Relaxed structures from a DFT study of the gas-phase abstraction NiCl2 + CH3 → NiCl + CH3Cl

They can include metastable forms and fragments. Learned potentials proposed many of the starting structures.

A free molecule (1 Cl and 1 Ni atoms, doublet), relaxed in ωB97X-D3(BJ):
2
pbc="F F F"
Ni 0.533 0.045 0.901
Cl -0.533 -0.045 -0.901

An intermediate (1 C, 2 Cl, 3 H and 1 Ni atoms, doublet), relaxed in ωB97X-D3(BJ):
7
pbc="F F F"
Ni -0.492 1.885 0.11
Cl 0.716 0.296 1.058
Cl -1.813 3.25 -0.769
C 0.434 -1.155 0.039
H -0.637 -1.38 0.062
H 1.022 -1.97 0.478
H 0.77 -0.926 -0.978

The reactants' complex (1 C, 2 Cl, 3 H and 1 Ni atoms, doublet), relaxed in ωB97X-D3(BJ):
7
pbc="F F F"
Ni -0.81 -0.837 0.061
Cl -1.509 -0.35 1.958
Cl -0.458 -1.575 -1.853
C 0.563 0.546 -0.023
H 0.756 0.831 1.014
H 1.4 0.068 -0.54
H 0.058 1.318 -0.617
